Relaxed structures from a DFT study of Mo on Ru's site in Ru (P63/mmc)

They can include metastable forms and reference structures, such as a clean host or a free molecule. Learned potentials proposed many of the starting structures, and made any amorphous part.

A periodic cell (MoRu215), relaxed in r2SCAN:
216
Lattice="12.1703 -7.0265 0 0 -14.0531 0 0 0 -17.0541" pbc="T T T"
Ru 5.41 -17.174 -15.988
Ru 8.115 -17.177 -15.988
Ru 10.806 -17.168 -15.988
Ru 4.056 -14.833 -15.988
Ru 6.76 -14.835 -15.988
Ru 9.463 -14.827 -15.988
Mo 0 -12.492 -15.988
Ru 2.717 -12.485 -15.988
Ru 5.417 -12.493 -15.988
Ru 8.114 -12.492 -15.988
Ru 10.82 -12.492 -15.988
Ru 4.055 -10.15 -15.988
Ru 9.461 -10.156 -15.988
Ru 1.364 -10.141 -15.988
Ru 6.761 -10.148 -15.988
Ru 0 -7.808 -15.988
Ru 2.707 -7.8 -15.988
Ru 5.41 -7.809 -15.988
Ru 8.114 -7.807 -15.988
Ru 10.817 -7.822 -15.988
Ru 1.35 -5.465 -15.988
Ru 4.057 -5.465 -15.988
Ru 6.754 -5.466 -15.988
Ru 9.453 -5.459 -15.988
Ru 0 -3.121 -15.988
Ru 2.709 -3.129 -15.988
Ru 1.353 -0.795 -15.988
Ru 9.469 -17.958 -13.857
Ru 5.407 -15.614 -13.856
Ru 8.113 -15.614 -13.856
Ru 10.817 -15.613 -13.854
Ru 1.36 -13.277 -13.851
Ru 4.059 -13.272 -13.854
Ru 6.765 -13.274 -13.855
Ru 9.465 -13.269 -13.855
Ru 0 -10.921 -13.851
Ru 2.702 -10.932 -13.857
Ru 5.409 -10.93 -13.856
Ru 8.111 -10.933 -13.855
Ru 10.818 -10.93 -13.856
Ru 1.353 -8.586 -13.854
Ru 4.057 -8.588 -13.856
Ru 6.763 -8.587 -13.856
Ru 9.465 -8.59 -13.854
Ru 10.81 -6.25 -13.851
Ru 0 -6.248 -13.856
Ru 2.705 -6.242 -13.855
Ru 5.405 -6.247 -13.855
Ru 8.112 -6.246 -13.854
Ru 1.352 -3.904 -13.856
Ru 4.06 -3.906 -13.855
Ru 6.761 -3.904 -13.856
Ru 0 -1.558 -13.857
Ru 2.705 -1.563 -13.854
Ru 9.463 -19.514 -11.719
Ru 8.114 -17.176 -11.724
Ru 10.813 -17.176 -11.719
Ru 4.057 -14.834 -11.723
Ru 6.76 -14.834 -11.724
Ru 9.465 -14.833 -11.723
Ru 0 -12.492 -11.734
Ru 2.707 -12.487 -11.719
Ru 5.411 -12.491 -11.723
Ru 8.114 -12.492 -11.724
Ru 10.819 -12.492 -11.724
Ru 9.465 -10.151 -11.723
Ru 1.358 -10.149 -11.719
Ru 4.057 -10.149 -11.724
Ru 6.761 -10.148 -11.724
Ru 0 -7.808 -11.723
Ru 2.705 -7.806 -11.723
Ru 5.41 -7.808 -11.724
Ru 8.114 -7.807 -11.723
Ru 10.821 -7.812 -11.719
Ru 1.351 -5.466 -11.724
Ru 4.057 -5.465 -11.724
Ru 6.76 -5.465 -11.723
Ru 0 -3.123 -11.724
Ru 2.705 -3.124 -11.723
Ru 5.409 -3.122 -11.724
Ru 1.35 -0.785 -11.719
Ru 9.466 -17.957 -9.592
Ru 5.409 -15.615 -9.592
Ru 8.113 -15.614 -9.593
Ru 10.818 -15.613 -9.591
Ru 1.352 -13.272 -9.593
Ru 4.058 -13.273 -9.591
Ru 6.762 -13.273 -9.593
Ru 9.466 -13.272 -9.593
Ru 0 -10.931 -9.593
Ru 2.704 -10.93 -9.592
Ru 5.409 -10.93 -9.593
Ru 8.113 -10.93 -9.593
Ru 10.818 -10.93 -9.593
Ru 1.353 -8.587 -9.591
Ru 4.057 -8.588 -9.593
Ru 6.761 -8.588 -9.592
Ru 9.465 -8.589 -9.591
Ru 0 -6.246 -9.592
Ru 2.704 -6.245 -9.593
Ru 5.409 -6.246 -9.593
Ru 8.112 -6.246 -9.591
Ru 10.818 -6.246 -9.593
Ru 1.352 -3.904 -9.593
Ru 4.057 -3.904 -9.593
Ru 6.761 -3.904 -9.593
Ru 0 -1.561 -9.592
Ru 2.705 -1.562 -9.591
Ru 8.113 -17.176 -7.461
Ru 10.817 -17.176 -7.461
Ru 4.057 -14.834 -7.461
Ru 6.761 -14.834 -7.461
Ru 9.466 -14.833 -7.461
Ru 0 -12.492 -7.461
Ru 2.705 -12.491 -7.461
Ru 5.41 -12.492 -7.461
Ru 8.114 -12.492 -7.461
Ru 10.818 -12.492 -7.461
Ru 1.353 -10.15 -7.461
Ru 4.057 -10.149 -7.461
Ru 6.761 -10.149 -7.461
Ru 9.465 -10.15 -7.461
Ru 0 -7.807 -7.461
Ru 2.705 -7.807 -7.461
Ru 5.409 -7.807 -7.461
Ru 8.113 -7.807 -7.461
Ru 10.819 -7.808 -7.461
Ru 1.352 -5.465 -7.461
Ru 4.057 -5.465 -7.461
Ru 6.761 -5.465 -7.461
Ru 9.465 -5.464 -7.461
Ru 0 -3.123 -7.461
Ru 2.705 -3.123 -7.461
Ru 5.409 -3.123 -7.461
Ru 1.352 -0.782 -7.461
Ru 9.466 -17.957 -5.33
Ru 5.409 -15.615 -5.33
Ru 8.113 -15.614 -5.33
Ru 10.818 -15.613 -5.331
Ru 1.352 -13.272 -5.329
Ru 4.058 -13.273 -5.331
Ru 6.762 -13.273 -5.33
Ru 9.466 -13.272 -5.33
Ru 0 -10.931 -5.329
Ru 2.704 -10.93 -5.33
Ru 5.409 -10.93 -5.33
Ru 8.113 -10.93 -5.33
Ru 10.818 -10.93 -5.33
Ru 1.353 -8.587 -5.331
Ru 4.057 -8.588 -5.33
Ru 6.761 -8.588 -5.33
Ru 9.465 -8.589 -5.331
Ru 0 -6.246 -5.33
Ru 2.704 -6.245 -5.33
Ru 5.409 -6.246 -5.33
Ru 8.112 -6.246 -5.331
Ru 10.818 -6.246 -5.329
Ru 1.352 -3.904 -5.33
Ru 4.057 -3.904 -5.33
Ru 6.761 -3.904 -5.33
Ru 0 -1.561 -5.33
Ru 2.705 -1.562 -5.331
Ru 9.463 -19.514 -3.204
Ru 8.114 -17.176 -3.198
Ru 10.813 -17.176 -3.204
Ru 4.057 -14.834 -3.2
Ru 6.76 -14.834 -3.198
Ru 9.465 -14.833 -3.199
Ru 0 -12.492 -3.188
Ru 2.707 -12.487 -3.204
Ru 5.411 -12.491 -3.199
Ru 8.114 -12.492 -3.198
Ru 10.819 -12.492 -3.198
Ru 9.465 -10.151 -3.199
Ru 1.358 -10.149 -3.204
Ru 4.057 -10.149 -3.198
Ru 6.761 -10.148 -3.198
Ru 0 -7.808 -3.2
Ru 2.705 -7.806 -3.199
Ru 5.41 -7.808 -3.198
Ru 8.114 -7.807 -3.2
Ru 10.821 -7.812 -3.204
Ru 1.351 -5.466 -3.198
Ru 4.057 -5.465 -3.198
Ru 6.76 -5.465 -3.199
Ru 0 -3.123 -3.198
Ru 2.705 -3.124 -3.199
Ru 5.409 -3.122 -3.198
Ru 1.35 -0.785 -3.204
Ru 9.469 -17.958 -1.065
Ru 5.407 -15.614 -1.067
Ru 8.113 -15.614 -1.066
Ru 10.817 -15.613 -1.068
Ru 1.36 -13.277 -1.072
Ru 4.059 -13.272 -1.068
Ru 6.765 -13.274 -1.067
Ru 9.465 -13.269 -1.067
Ru 0 -10.921 -1.072
Ru 2.702 -10.932 -1.065
Ru 5.409 -10.93 -1.066
Ru 8.111 -10.933 -1.067
Ru 10.818 -10.93 -1.066
Ru 1.353 -8.586 -1.068
Ru 4.057 -8.588 -1.066
Ru 6.763 -8.587 -1.067
Ru 9.465 -8.59 -1.068
Ru 10.81 -6.25 -1.072
Ru 0 -6.248 -1.067
Ru 2.705 -6.242 -1.067
Ru 5.405 -6.247 -1.067
Ru 8.112 -6.246 -1.068
Ru 1.352 -3.904 -1.066
Ru 4.06 -3.906 -1.067
Ru 6.761 -3.904 -1.066
Ru 0 -1.558 -1.065
Ru 2.705 -1.563 -1.068
